Relaxed point defects in ZnCdP4 (P21/c)

Each is one defect in a periodic cell, named by the atoms that it adds and removes. Nearby atoms may have rearranged, and its site needn't be the most stable one. Unless it was free, the lattice is the bulk crystal's, which may come from another functional.

One interstitial P atom (Cd8P33Zn8, charge -2, atomic moments summing to 0.5 μB), loosely relaxed in r2SCAN:
49
Lattice="1.6381 7.3436 -7.6103 -1.6381 7.3436 7.6103 7.5579 0 7.6022" pbc="T T T"
Zn 1.684 5.472 -4.606
P 1.678 9.219 -4.648
P 2.956 7.477 -4.249
P 3.721 7.892 -2.262
Cd 6.028 6.887 -1.761
P 0.884 9.215 -0.881
Zn 0.783 12.907 -0.864
P 0.889 1.829 -0.79
Zn 0.912 5.568 -0.79
P 2.237 7.544 -0.679
P 2.122 10.977 -0.454
P 2.589 3.957 -0.395
P 4.315 5.345 -0.104
P 6.957 7.251 0.671
P 2.925 10.611 1.555
P 2.943 3.202 1.659
Cd 3.295 8.011 1.666
Cd 5.194 11.642 2.118
Cd 5.171 4.279 2.266
P 5.498 6.878 2.302
Zn -0.016 5.457 2.977
P 0.083 9.192 2.97
P 1.396 3.571 3.138
P 1.455 10.898 3.151
P 1.327 7.407 3.329
P 6.336 7.259 4.3
P 6.074 11.071 4.428
P 6.212 3.733 4.503
Zn 7.557 9.299 4.562
P 7.565 5.456 4.655
P 2.069 7.653 5.384
Cd 2.476 10.146 5.418
Cd 2.41 3.094 5.474
Cd 4.355 6.651 5.88
P 4.702 4.063 6.028
P 4.31 11.62 6.39
P 0.541 7.424 6.963
P 5.461 3.745 8.054
P 5.353 7.237 8.203
P 5.481 11.1 8.202
Zn 6.782 1.757 8.381
P 6.721 5.53 8.389
Zn 6.788 9.128 8.384
P 6.716 12.906 8.432
Cd 1.601 7.973 9.259
P 3.857 6.895 9.767
P 4.668 7.225 11.779
P 5.832 5.384 12.184
Zn 5.98 9.165 12.279

Cd in place of one P atom (Cd9P31Zn8, charge -1), loosely relaxed in r2SCAN:
48
Lattice="1.6381 7.3436 -7.6103 -1.6381 7.3436 7.6103 7.5579 0 7.6022" pbc="T T T"
Zn 1.641 5.512 -4.587
P 1.613 9.264 -4.555
P 2.923 7.514 -4.226
P 3.723 7.811 -2.198
Cd 5.927 6.677 -1.68
P 1.962 3.647 -0.903
P 0.788 1.821 -0.845
Zn 0.762 5.642 -0.845
P 0.864 9.161 -0.804
Zn 0.872 12.967 -0.827
P 2.235 7.468 -0.63
P 2.113 10.953 -0.444
P 6.967 7.283 0.625
Cd 2.877 3.598 1.402
P 2.877 10.618 1.577
Cd 3.253 8.028 1.701
Cd 5.309 4.163 2.114
Cd 5.125 11.675 2.095
P 5.445 6.845 2.152
P 0.071 9.257 3.039
Zn -0.034 5.497 3.053
P 1.444 10.97 3.178
P 1.271 3.611 3.348
P 1.31 7.473 3.396
P 6.144 7.282 4.185
P 6.208 3.814 4.483
P 6.134 11.152 4.455
P 7.464 5.595 4.611
Zn 7.484 9.218 4.641
P 2.095 7.81 5.419
Cd 2.411 3.045 5.525
Cd 2.466 10.359 5.482
Cd 4.292 6.65 5.902
P 4.677 4.089 6.023
P 4.687 11.451 6.064
P 0.6 7.533 7.003
P 5.588 11.153 8.046
P 5.445 3.8 8.063
P 5.327 7.28 8.226
P 6.7 5.583 8.442
P 6.762 12.972 8.414
Zn 6.74 1.839 8.465
Zn 6.783 9.143 8.464
Cd 1.606 7.952 9.353
P 3.835 6.906 9.783
P 4.53 7.285 11.822
P 5.822 5.551 12.24
Zn 5.872 9.204 12.217

Cd in place of one P atom (Cd9P31Zn8, charge -3), loosely relaxed in r2SCAN:
48
Lattice="1.6381 7.3436 -7.6103 -1.6381 7.3436 7.6103 7.5579 0 7.6022" pbc="T T T"
Zn 1.678 5.551 -4.582
P 1.653 9.242 -4.551
P 3.02 7.527 -4.294
P 3.706 7.793 -2.231
Cd 5.904 6.66 -1.671
P 1.962 3.605 -0.919
P 0.814 1.739 -0.839
Zn 0.766 5.6 -0.842
P 0.837 9.169 -0.806
Zn 0.878 12.971 -0.82
P 2.199 7.458 -0.672
P 2.125 10.925 -0.425
P 6.996 7.273 0.594
Cd 2.755 4.092 1.376
P 2.886 10.502 1.585
Cd 3.202 7.782 1.679
Cd 5.241 4.107 2.111
Cd 5.095 11.655 2.07
P 5.492 6.815 2.157
P 0.054 9.25 3.043
Zn -0.088 5.484 3.077
P 1.457 10.948 3.168
P 1.27 3.657 3.357
P 1.261 7.451 3.412
P 6.149 7.287 4.216
P 6.115 11.131 4.435
P 6.215 3.801 4.464
P 7.464 5.59 4.62
Zn 7.504 9.219 4.623
P 2.063 7.766 5.432
Cd 2.416 3.022 5.515
Cd 2.465 10.319 5.502
Cd 4.29 6.643 5.903
P 4.692 4.07 6.011
P 4.677 11.429 6.074
P 0.656 7.496 7.09
P 5.445 3.762 8.062
P 5.552 11.138 8.076
P 5.306 7.225 8.248
P 6.7 5.548 8.448
P 6.758 12.938 8.419
Zn 6.782 1.822 8.468
Zn 6.749 9.117 8.465
Cd 1.945 8.737 9.385
P 3.77 6.857 9.753
P 4.492 7.253 11.793
P 5.781 5.531 12.249
Zn 5.861 9.158 12.237

Cd in place of one P atom (Cd9P31Zn8, charge -2, atomic moments summing to 0.4 μB), loosely relaxed in r2SCAN:
48
Lattice="1.6381 7.3436 -7.6103 -1.6381 7.3436 7.6103 7.5579 0 7.6022" pbc="T T T"
Zn 1.662 5.542 -4.586
P 1.645 9.265 -4.547
P 2.975 7.52 -4.249
P 3.709 7.797 -2.201
Cd 5.916 6.673 -1.674
P 0.812 1.781 -0.856
P 1.969 3.633 -0.877
Zn 0.767 5.621 -0.849
P 0.85 9.158 -0.802
Zn 0.866 12.97 -0.837
P 2.22 7.461 -0.632
P 2.108 10.942 -0.432
P 6.986 7.293 0.615
Cd 2.851 3.667 1.439
P 2.877 10.589 1.583
Cd 3.237 7.974 1.694
Cd 5.284 4.19 2.114
Cd 5.128 11.647 2.084
P 5.466 6.861 2.152
P 0.059 9.257 3.031
Zn -0.073 5.51 3.055
P 1.442 10.965 3.176
P 1.256 3.664 3.376
P 1.29 7.47 3.383
P 6.152 7.285 4.197
P 6.214 3.806 4.47
P 6.123 11.137 4.455
P 7.467 5.59 4.61
Zn 7.501 9.215 4.629
P 2.078 7.782 5.41
Cd 2.405 3.03 5.53
Cd 2.45 10.34 5.497
Cd 4.287 6.643 5.896
P 4.681 4.074 6.013
P 4.675 11.439 6.07
P 0.628 7.5 7.025
P 5.454 3.777 8.051
P 5.569 11.153 8.062
P 5.313 7.252 8.232
P 6.698 5.566 8.434
P 6.76 12.963 8.414
Zn 6.786 1.834 8.465
Zn 6.758 9.133 8.458
Cd 1.745 8.298 9.357
P 3.806 6.858 9.767
P 4.503 7.272 11.803
P 5.791 5.545 12.239
Zn 5.866 9.178 12.219

Zn in place of one P atom (Cd8P31Zn9, charge -3), relaxed in r2SCAN:
48
Lattice="1.6381 7.3436 -7.6103 -1.6381 7.3436 7.6103 7.5579 0 7.6022" pbc="T T T"
Zn 1.667 5.564 -4.597
P 1.671 9.26 -4.561
P 3.004 7.524 -4.266
P 3.701 7.791 -2.208
Cd 5.919 6.667 -1.682
Zn 0.792 5.572 -0.87
P 0.841 1.784 -0.843
P 0.84 9.162 -0.798
Zn 0.858 12.976 -0.833
P 2.047 3.636 -0.645
P 2.201 7.452 -0.642
P 2.114 10.936 -0.423
P 6.986 7.293 0.6
Zn 2.761 3.704 1.505
P 2.88 10.56 1.594
Cd 3.219 7.9 1.694
Cd 5.104 4.19 2.054
Cd 5.127 11.648 2.069
P 5.479 6.853 2.161
Zn -0.06 5.479 3.04
P 0.049 9.256 3.023
P 1.431 10.965 3.174
P 1.333 3.665 3.29
P 1.27 7.465 3.39
P 6.18 7.277 4.216
P 6.176 3.796 4.417
P 6.115 11.122 4.44
P 7.465 5.552 4.603
Zn 7.523 9.22 4.618
P 2.066 7.79 5.411
Cd 2.399 3.033 5.499
Cd 2.401 10.377 5.536
Cd 4.289 6.65 5.89
P 4.681 4.071 5.999
P 4.665 11.427 6.065
P 0.643 7.491 7.05
P 5.458 3.768 8.042
P 5.508 11.158 8.086
P 5.311 7.235 8.236
P 6.708 5.557 8.419
P 6.739 12.949 8.411
Zn 6.799 1.821 8.454
Zn 6.727 9.148 8.451
Cd 1.913 8.593 9.362
P 3.801 6.845 9.766
P 4.532 7.246 11.802
P 5.806 5.506 12.229
Zn 5.868 9.189 12.236

P in place of one Cd atom (Cd7P33Zn8, charge +1), loosely relaxed in r2SCAN:
48
Lattice="1.6381 7.3436 -7.6103 -1.6381 7.3436 7.6103 7.5579 0 7.6022" pbc="T T T"
Zn 1.632 5.423 -4.677
P 1.584 9.314 -4.627
P 2.84 7.559 -4.423
P 3.808 7.796 -2.379
Cd 6.042 6.671 -1.798
P 0.728 1.881 -0.802
Zn 0.856 5.587 -0.849
P 0.944 9.128 -0.816
Zn 0.84 12.813 -0.758
P 2.337 7.437 -0.747
P 2.093 3.535 -0.456
P 2.196 10.91 -0.412
P 6.918 7.215 0.609
P 2.799 3.023 1.573
P 2.965 10.58 1.62
Cd 3.275 8.012 1.727
Cd 5.141 4.181 2.076
Cd 5.125 11.868 2.103
P 5.451 6.806 2.189
Zn 0.055 5.494 2.985
P 0.115 9.242 3.032
P 1.415 3.547 3.209
P 1.48 10.95 3.193
P 1.332 7.469 3.524
P 6.234 7.194 4.211
P 6.145 3.733 4.422
P 6.151 11.093 4.414
P 7.518 5.446 4.586
Zn 7.494 9.187 4.668
Cd 2.485 2.993 5.538
Cd 2.464 10.347 5.527
P 2.076 7.805 5.589
P 4.688 4.123 6.01
Cd 4.357 6.706 5.98
P 4.691 11.424 6.011
P 0.416 7.547 7.13
P 5.46 11.053 8.029
P 5.413 3.823 8.052
P 5.439 7.246 8.272
Zn 6.585 1.83 8.428
P 6.777 5.534 8.401
Zn 6.834 9.11 8.44
P 6.662 12.864 8.395
P 1.262 8.091 9.229
P 3.964 7.036 9.86
P 4.779 7.187 11.852
Zn 5.93 9.211 12.187
P 5.978 5.384 12.257

P in place of one Cd atom (Cd7P33Zn8, charge -1), loosely relaxed in r2SCAN:
48
Lattice="1.6381 7.3436 -7.6103 -1.6381 7.3436 7.6103 7.5579 0 7.6022" pbc="T T T"
Zn 1.658 5.485 -4.68
P 1.501 9.387 -4.563
P 2.755 7.642 -4.243
P 3.681 7.787 -2.222
Cd 5.999 6.755 -1.826
P 0.91 1.689 -0.751
Zn 0.927 5.485 -0.813
P 0.904 9.134 -0.767
Zn 0.917 12.925 -0.794
P 2.269 7.429 -0.573
P 2.172 3.432 -0.387
P 2.166 10.917 -0.425
P 6.94 7.232 0.607
P 2.963 10.644 1.604
P 2.8 2.948 1.735
Cd 3.327 8.072 1.696
P 2.714 0.715 1.968
Cd 5.119 4.171 2.119
Cd 5.145 11.893 2.063
P 5.477 6.817 2.201
Zn 0.002 5.521 2.93
P 0.088 9.288 2.958
P 1.322 7.487 3.197
P 1.484 10.975 3.188
P 1.363 3.595 3.266
P 6.27 7.185 4.224
P 6.211 3.704 4.444
P 6.121 11.135 4.424
P 7.562 5.435 4.602
Zn 7.453 9.227 4.72
P 2.035 7.68 5.288
Cd 2.473 10.2 5.514
Cd 2.467 2.965 5.557
Cd 4.301 6.702 5.894
P 4.694 4.098 5.977
P 4.629 11.494 5.989
P 0.779 7.439 7.101
P 5.427 3.77 8.013
P 5.418 11.113 8.004
P 5.45 7.221 8.183
P 6.764 5.487 8.348
Zn 6.703 1.795 8.417
Zn 6.745 9.161 8.409
P 6.691 12.886 8.364
P 3.934 7.073 9.736
P 4.724 7.243 11.773
P 5.931 5.454 12.234
Zn 6.03 9.171 12.268

P in place of one Zn atom (Cd8P33Zn7, charge +1), relaxed in r2SCAN:
48
Lattice="1.6381 7.3436 -7.6103 -1.6381 7.3436 7.6103 7.5579 0 7.6022" pbc="T T T"
Zn 1.639 5.476 -4.657
P 1.574 9.183 -4.647
P 2.913 7.489 -4.23
P 3.69 7.783 -2.197
Cd 5.978 6.699 -1.756
Zn 0.935 12.92 -0.886
P 0.874 1.806 -0.8
Zn 0.806 5.545 -0.817
P 0.85 9.117 -0.789
P 2.23 7.434 -0.575
P 2.084 3.614 -0.427
P 2.101 10.906 -0.427
P 6.984 7.205 0.571
P 2.792 3.422 1.63
P 2.874 10.61 1.596
Cd 3.268 8.046 1.795
Cd 5.151 4.372 2.046
Cd 5.052 11.734 2.05
P 5.51 6.917 2.16
P -0.19 5.364 2.782
P 0.202 9.162 3.088
P 1.196 3.632 3.15
P 1.432 10.972 3.194
P 1.572 7.499 3.656
P 6.256 7.198 4.204
P 6.145 3.707 4.368
P 6.119 11.032 4.357
P 7.496 5.429 4.595
Zn 7.52 9.16 4.647
Cd 2.356 3.004 5.545
P 2.26 8.036 5.628
Cd 2.442 10.575 5.561
P 4.61 4.075 5.883
Cd 4.359 6.685 5.913
P 4.747 11.472 6.008
P 0.664 7.5 7.043
P 5.248 3.614 7.933
P 5.492 11.079 8.03
P 5.379 7.182 8.278
P 6.748 12.878 8.344
Zn 6.695 1.753 8.361
P 6.547 5.316 8.372
Zn 6.817 9.08 8.528
Cd 1.576 8.133 9.377
P 3.823 6.934 9.792
P 4.688 7.219 11.781
P 5.898 5.382 12.086
Zn 5.993 9.212 12.212

P in place of one Zn atom (Cd8P33Zn7, charge -1), relaxed in r2SCAN:
48
Lattice="1.6381 7.3436 -7.6103 -1.6381 7.3436 7.6103 7.5579 0 7.6022" pbc="T T T"
P 1.595 9.171 -4.65
Zn 1.678 5.46 -4.631
P 2.956 7.476 -4.255
P 3.728 7.856 -2.233
Cd 5.935 6.657 -1.728
Zn 0.936 5.574 -0.944
P 0.891 1.795 -0.783
P 0.895 9.158 -0.774
Zn 0.892 12.936 -0.667
P 2.29 7.473 -0.609
P 2.117 3.59 -0.424
P 2.149 10.941 -0.381
P 6.966 7.231 0.593
P 2.97 10.629 1.635
P 2.772 3.405 1.652
Cd 3.258 8.05 1.812
Cd 5.101 4.4 2.07
Cd 5.266 11.704 2.112
P 5.51 6.948 2.194
P 0.16 9.179 3.037
P 1.102 3.694 3.088
P 1.465 10.949 3.198
P 1.42 7.424 3.496
P 6.287 7.213 4.226
P 6.171 3.709 4.328
P 6.126 11.11 4.528
P 7.527 5.429 4.554
Zn 7.543 9.221 4.658
Cd 2.287 3.109 5.407
P 2.172 7.889 5.477
Cd 2.429 10.413 5.573
P 4.593 4.036 5.797
Cd 4.327 6.636 5.849
P 4.642 11.432 6.092
P 0.673 7.481 7.055
P 5.357 3.738 7.835
P 6.666 5.449 8.079
P 5.439 11.093 8.101
P 5.39 7.208 8.166
Zn 6.681 1.806 8.368
Zn 6.786 9.101 8.481
P 6.693 12.891 8.453
Cd 1.694 8.098 9.384
P 3.965 6.917 9.843
P 6.928 5.074 10.29
P 4.685 7.195 11.937
Zn 5.989 9.186 12.23
P 5.851 5.426 12.441

P in place of one Zn atom (Cd8P33Zn7, charge -3), loosely relaxed in r2SCAN:
48
Lattice="1.6381 7.3436 -7.6103 -1.6381 7.3436 7.6103 7.5579 0 7.6022" pbc="T T T"
Zn 1.567 5.555 -4.675
P 1.765 9.358 -4.622
P 2.888 7.514 -4.248
P 3.658 7.808 -2.19
Cd 5.915 6.691 -1.76
Zn 0.759 12.876 -0.962
P 0.775 1.742 -0.873
Zn 0.691 5.561 -0.815
P 0.775 9.117 -0.79
P 2.009 3.558 -0.655
P 2.165 7.42 -0.624
P 2.029 10.894 -0.387
P 6.909 7.32 0.606
P 3.026 3.116 1.227
P 2.821 10.6 1.623
Cd 2.986 7.959 1.812
Cd 4.994 4.462 2.145
Cd 5.112 11.649 2.063
P 5.404 7.019 2.18
P 0.001 9.337 2.981
P 1.959 3.326 3.082
P 1.332 11.051 3.15
P 1.149 7.131 3.438
P 2.178 5.142 4.079
P 6.208 7.296 4.208
P 6.083 3.772 4.427
P 6.084 11.137 4.424
P 7.436 5.499 4.577
Zn 7.56 9.295 4.597
P 2.013 7.835 5.34
Cd 2.358 10.376 5.403
Cd 2.43 3.023 5.754
Cd 4.244 6.677 5.918
P 4.577 11.456 5.996
P 4.688 4.113 6.108
P 0.549 7.414 6.911
P 5.356 11.171 8.042
P 5.519 3.831 8.116
P 5.34 7.222 8.244
P 6.641 12.943 8.347
Zn 6.737 1.841 8.461
Zn 6.633 9.204 8.476
P 6.77 5.581 8.591
Cd 1.58 7.911 9.221
P 3.811 6.885 9.786
P 4.597 7.192 11.809
P 5.896 5.418 12.056
Zn 5.857 9.218 12.14

P in place of one Zn atom (Cd8P33Zn7, charge +2, atomic moments summing to 0.5 μB), relaxed in r2SCAN:
48
Lattice="1.6381 7.3436 -7.6103 -1.6381 7.3436 7.6103 7.5579 0 7.6022" pbc="T T T"
Zn 1.628 5.483 -4.645
P 1.587 9.197 -4.638
P 2.92 7.494 -4.247
P 3.705 7.792 -2.22
Cd 5.958 6.678 -1.745
P 0.859 1.793 -0.797
Zn 0.861 5.545 -0.827
P 0.854 9.123 -0.803
Zn 0.9 12.897 -0.847
P 2.244 7.446 -0.609
P 2.098 3.581 -0.444
P 2.103 10.907 -0.437
P 6.968 7.213 0.581
P 2.808 3.413 1.613
P 2.871 10.611 1.589
Cd 3.346 8.068 1.667
Cd 5.15 4.353 2.069
Cd 5.055 11.734 2.057
P 5.511 6.897 2.179
P -0.142 5.377 2.889
P 0.108 9.224 3.041
P 1.255 3.62 3.171
P 1.427 10.963 3.192
P 1.514 7.57 3.486
P 6.259 7.207 4.216
P 6.137 3.723 4.409
P 6.111 11.025 4.362
P 7.497 5.435 4.614
Zn 7.524 9.166 4.643
P 2.17 7.87 5.526
Cd 2.443 10.451 5.535
Cd 2.406 2.999 5.593
Cd 4.367 6.679 5.913
P 4.652 4.091 5.972
P 4.716 11.446 5.997
P 0.621 7.473 7.032
P 5.335 3.667 8.016
P 5.467 11.085 8.026
P 5.368 7.221 8.282
Zn 6.699 1.75 8.383
P 6.626 5.422 8.406
P 6.723 12.874 8.361
Zn 6.782 9.116 8.469
Cd 1.585 8.123 9.362
P 3.825 6.932 9.799
P 4.671 7.223 11.794
P 5.871 5.392 12.137
Zn 5.95 9.215 12.234

P in place of one Zn atom (Cd8P33Zn7, charge -2, atomic moments summing to 0.5 μB), loosely relaxed in r2SCAN:
48
Lattice="1.6381 7.3436 -7.6103 -1.6381 7.3436 7.6103 7.5579 0 7.6022" pbc="T T T"
Zn 1.582 5.521 -4.667
P 1.713 9.314 -4.63
P 2.9 7.496 -4.257
P 3.67 7.781 -2.208
Cd 5.927 6.682 -1.75
Zn 0.785 12.878 -0.976
P 0.787 1.766 -0.861
Zn 0.699 5.564 -0.814
P 0.8 9.119 -0.796
P 2.022 3.573 -0.609
P 2.182 7.419 -0.632
P 2.048 10.899 -0.397
P 6.925 7.293 0.599
P 2.979 3.163 1.315
P 2.832 10.611 1.615
Cd 3.12 8.006 1.751
Cd 5.047 4.415 2.108
Cd 5.111 11.671 2.076
P 5.434 6.972 2.176
P 1.745 3.419 3.049
P 0.007 9.271 3.003
P 1.351 10.997 3.166
P 1.234 7.352 3.398
P 1.936 5.156 4.147
P 6.213 7.272 4.208
P 6.076 3.764 4.424
P 6.078 11.127 4.436
P 7.445 5.48 4.576
Zn 7.533 9.276 4.611
P 2.056 7.888 5.372
Cd 2.375 10.418 5.457
Cd 2.43 2.968 5.707
Cd 4.254 6.674 5.902
P 4.601 11.449 6.03
P 4.664 4.103 6.08
P 0.555 7.435 6.905
P 5.491 3.823 8.091
P 5.402 11.15 8.054
P 5.334 7.213 8.236
P 6.676 12.936 8.349
Zn 6.712 1.834 8.432
Zn 6.666 9.154 8.452
P 6.752 5.566 8.569
Cd 1.578 7.943 9.223
P 3.803 6.902 9.782
P 4.587 7.19 11.808
P 5.879 5.414 12.058
Zn 5.837 9.203 12.173

P in place of one Zn atom (Cd16P65Zn15, charge +3), relaxed in r2SCAN:
96
Lattice="7.5579 -7.3436 7.6022 7.5579 7.3436 7.6022 -10.8341 -7.3436 7.6185" pbc="T T T"
Zn 0.014 -1.875 2.99
P 1.303 0.181 3.375
P -3.041 -3.58 4.437
P -1.662 -1.885 4.621
P 2.079 0.467 5.418
Cd 2.426 -4.414 5.518
Cd 4.31 -0.683 5.877
P 4.672 -3.264 6.039
P -4.521 -3.247 6.019
P 4.693 4.106 6.009
P -0.77 -5.566 6.818
Zn -0.793 -1.816 6.792
P 0.612 0.085 7.005
P 0.503 -3.808 7.173
P -3.741 -3.571 8.042
P 5.442 3.78 8.048
P 5.425 -3.615 8.085
P 5.34 -7.45 8.242
P -3.871 -7.427 8.239
P 5.348 -0.082 8.274
Zn 6.748 -5.581 8.405
P -2.481 -1.802 8.423
P 6.701 -1.801 8.402
Zn 6.759 1.831 8.384
P 6.717 5.54 8.413
Zn -2.46 -5.541 8.452
P 1.265 -4.129 9.207
Cd 1.586 0.686 9.346
Cd 1.632 -6.685 9.361
Cd -7.584 -6.581 9.351
Cd -5.645 -3.007 9.717
Cd 3.448 -2.994 9.691
Cd 3.506 4.346 9.711
P 3.86 -7.779 9.821
P -5.362 -7.749 9.822
P 3.836 -0.439 9.807
Zn -1.623 -9.209 10.603
P -1.579 -5.466 10.613
P 7.53 -5.437 10.609
Zn -1.62 -1.871 10.598
P 7.493 -1.866 10.578
P 7.552 1.846 10.585
P -0.213 -3.761 10.782
P 8.918 -3.692 10.793
P 8.972 3.507 10.784
P 8.859 0.045 10.945
P -0.329 -7.24 10.978
P -0.33 0.104 11.005
P 4.651 -0.092 11.804
P 4.628 -7.47 11.851
P -4.588 -7.438 11.858
P -4.666 -3.584 12.05
P 4.516 -3.634 11.996
P -4.693 -10.933 12.062
P -3.344 -9.217 12.233
Zn -3.268 -5.471 12.232
P -3.3 -1.876 12.234
P 5.869 -1.88 12.222
Zn 5.905 -5.519 12.29
Zn 5.921 1.899 12.263
P 0.471 -6.92 12.993
P 9.593 0.259 13
P 0.463 0.435 13.024
Cd 0.83 -11.695 13.117
Cd 0.804 -4.344 13.103
Cd 10.018 -4.336 13.265
Cd 2.689 -8.029 13.512
Cd 2.678 -0.678 13.524
Cd 11.918 -0.678 13.506
P 3.06 -3.241 13.594
P -2.395 -12.9 14.418
Zn -2.364 -9.15 14.359
P 6.79 -5.566 14.444
P -2.384 -5.548 14.399
Zn -2.421 -1.798 14.408
Zn 6.795 -1.826 14.457
P -1.015 -7.249 14.569
P -1.01 0.103 14.621
P 8.143 0.079 14.621
P -1.15 -11.128 14.765
P -1.125 -3.786 14.795
P 8.043 -3.796 14.824
P 3.802 -3.576 15.634
P 3.707 -7.445 15.84
P 5.041 -1.803 16.017
Zn 5.097 -5.554 16.066
P -0.424 -11.27 16.818
Cd 0.095 -6.665 16.816
P -0.364 -4.135 16.826
P 8.825 -4.089 16.854
Cd 1.852 -2.985 17.311
P 2.245 -7.792 17.437
P 5.977 -5.464 18.231
P 7.333 -3.754 18.421
P 2.999 -7.447 19.467
Zn 4.288 -5.473 19.846

One interstitial Zn atom (Cd16P64Zn17, charge +2), relaxed in r2SCAN:
97
Lattice="7.5579 -7.3436 7.6022 7.5579 7.3436 7.6022 -10.8341 -7.3436 7.6185" pbc="T T T"
Zn 0.002 -1.867 2.987
P 1.301 0.133 3.377
P -3.022 -3.591 4.408
P -1.675 -1.874 4.613
P 2.077 0.448 5.41
Cd 2.427 -4.364 5.524
Cd 4.294 -0.674 5.891
P -4.506 -3.27 5.994
P 4.643 -3.243 5.994
P 4.665 4.084 6.017
P -0.741 -5.566 6.784
Zn -0.793 -1.806 6.781
P 0.589 0.097 6.98
P 0.5 -3.789 7.171
P -3.697 -3.597 8.008
P 5.41 -3.566 8.025
P 5.436 3.779 8.047
P -3.849 -7.414 8.216
P 5.333 -7.444 8.236
P 5.298 -0.083 8.23
Zn -2.403 -5.565 8.436
Zn 6.704 -5.535 8.421
P -2.479 -1.805 8.414
P 6.663 -1.792 8.404
Zn 6.7 1.8 8.426
P 6.704 5.544 8.412
P 1.265 -4.111 9.206
Cd -7.622 -6.738 9.324
Cd 1.618 -6.672 9.318
Cd 1.592 0.684 9.318
Cd -5.54 -3.166 9.737
Cd 3.478 -2.992 9.703
Cd 3.486 4.345 9.698
P 3.842 -7.777 9.807
P -5.337 -7.691 9.801
P 3.817 -0.422 9.809
Zn -1.626 -9.213 10.585
P -1.571 -5.482 10.629
P 7.575 -5.467 10.598
Zn -1.611 -1.875 10.595
Zn 7.422 -1.899 10.624
P 7.639 1.844 10.568
P -0.209 -3.771 10.794
P 8.869 -3.742 10.848
P 8.957 3.569 10.8
P 8.876 0.056 10.947
P -0.322 -7.254 11.01
P -0.339 0.113 10.991
P 4.622 -7.452 11.831
P 4.573 -0.083 11.842
P -4.602 -7.424 11.851
P -4.716 -10.925 12.026
P 4.472 -3.582 12.042
P -4.646 -3.612 12.104
P -3.361 -9.203 12.163
Zn 5.887 -5.467 12.242
P -3.305 -1.877 12.223
Zn 5.926 1.848 12.22
Zn -3.243 -5.511 12.267
P 5.804 -1.857 12.254
P 0.472 -6.957 13.042
P 0.439 0.447 13.017
P 9.679 0.389 12.98
Cd 0.811 -11.683 13.093
Cd 0.796 -4.367 13.119
Cd 9.979 -4.339 13.164
Cd 2.714 -8.049 13.496
Cd 2.655 -0.67 13.512
Cd 11.904 -0.694 13.509
P 2.997 -3.241 13.628
Zn -2.556 -9.153 14.317
P -2.439 -12.883 14.413
P 6.774 -5.547 14.407
Zn -2.451 -1.79 14.401
Zn 6.744 -1.8 14.397
P -2.396 -5.575 14.471
P -1.032 -7.289 14.63
P -1.051 0.125 14.593
P 8.179 0.073 14.557
P -1.22 -11.094 14.689
P -1.16 -3.786 14.764
P 8.026 -3.776 14.788
P 3.79 -3.556 15.65
P 3.707 -7.454 15.831
Zn 5.092 -5.538 16.041
P 5.054 -1.786 16.02
Zn -0.897 -8.698 16.746
P -0.487 -11.06 16.798
P 8.813 -4.091 16.814
P -0.399 -3.927 16.812
Cd 0.309 -6.296 16.972
Cd 1.888 -2.92 17.3
P 2.239 -7.844 17.42
P 5.959 -5.464 18.214
P 7.325 -3.759 18.388
P 2.984 -7.463 19.456
Zn 4.264 -5.467 19.823

Zn in place of one Cd atom (Cd15P64Zn17, charge -2), loosely relaxed in r2SCAN:
96
Lattice="7.5579 -7.3436 7.6022 7.5579 7.3436 7.6022 -10.8341 -7.3436 7.6185" pbc="T T T"
Zn 0.024 -1.855 2.963
P 1.351 0.112 3.198
P -3.05 -3.592 4.422
P -1.671 -1.891 4.604
P 2.047 0.367 5.365
Cd 2.393 -4.369 5.523
Cd 4.292 -0.676 5.898
P -4.533 -3.276 6.011
P 4.628 -3.257 5.998
P 4.631 4.073 6.006
P -0.794 -5.578 6.813
Zn -0.826 -1.804 6.787
P 0.588 0.073 7.004
P 0.458 -3.799 7.187
P 5.424 -3.573 8.03
P 5.428 3.772 8.033
P -3.75 -3.572 8.06
P -3.939 -7.422 8.231
P 5.305 -7.445 8.227
P 5.308 -0.108 8.229
Zn -2.484 -5.563 8.44
Zn 6.727 -5.554 8.435
P -2.509 -1.793 8.422
P 6.686 -1.806 8.405
Zn 6.719 1.785 8.427
P 6.683 5.547 8.405
P 1.248 -4.108 9.226
Cd 1.583 -6.683 9.33
Zn -7.68 -6.622 9.3
Cd 1.571 0.661 9.346
Cd -5.711 -3.047 9.712
Cd 3.489 -3.017 9.7
Cd 3.487 4.324 9.7
P 3.822 -7.783 9.803
P -5.496 -7.686 9.805
P 3.82 -0.44 9.801
Zn -1.67 -9.232 10.578
P -1.611 -5.478 10.615
P 7.609 -5.488 10.588
Zn -1.648 -1.881 10.595
Zn 7.568 -1.908 10.578
P 7.587 1.866 10.602
P -0.239 -3.774 10.8
P 8.98 -3.799 10.807
P 8.954 3.569 10.792
P -0.353 -7.253 10.996
P -0.357 0.1 11.034
P 8.833 0.092 10.957
P 4.619 -7.465 11.841
P 4.622 -0.137 11.831
P -4.618 -7.446 11.854
P -4.716 -10.936 12.029
P 4.501 -3.618 12.025
P -4.697 -3.591 12.055
P -3.363 -9.22 12.201
Zn -3.302 -5.491 12.241
P -3.326 -1.886 12.239
P 5.875 -1.92 12.209
Zn 5.904 1.856 12.237
Zn 5.944 -5.49 12.25
P 0.438 -6.935 13.028
P 9.614 0.398 13.007
Cd 0.776 -11.713 13.137
Cd 0.769 -4.355 13.13
Cd 9.952 -4.419 13.135
P 0.435 0.401 13.077
Cd 2.678 -8.047 13.504
Cd 2.685 -0.707 13.489
Cd 11.854 -0.697 13.498
P 3.014 -3.279 13.604
P -2.414 -12.927 14.44
Zn -2.474 -9.17 14.375
P -2.428 -5.572 14.414
P 6.762 -5.584 14.437
Zn -2.44 -1.791 14.417
Zn 6.711 -1.818 14.391
P -1.059 -7.275 14.6
P 8.134 0.068 14.597
P -1.019 0.088 14.726
P -1.169 -11.159 14.777
P -1.177 -3.801 14.781
P 8.015 -3.802 14.791
P 3.778 -3.563 15.672
P 3.665 -7.448 15.846
P 5.005 -1.773 16.018
Zn 5.075 -5.553 16.071
P -0.371 -11.552 16.828
P -0.392 -4.105 16.821
P 8.798 -4.105 16.845
Cd -0.046 -6.675 16.935
Cd 1.817 -2.934 17.31
P 2.182 -7.799 17.435
P 5.951 -5.469 18.241
P 7.319 -3.764 18.421
P 2.973 -7.468 19.471
Zn 4.266 -5.481 19.866
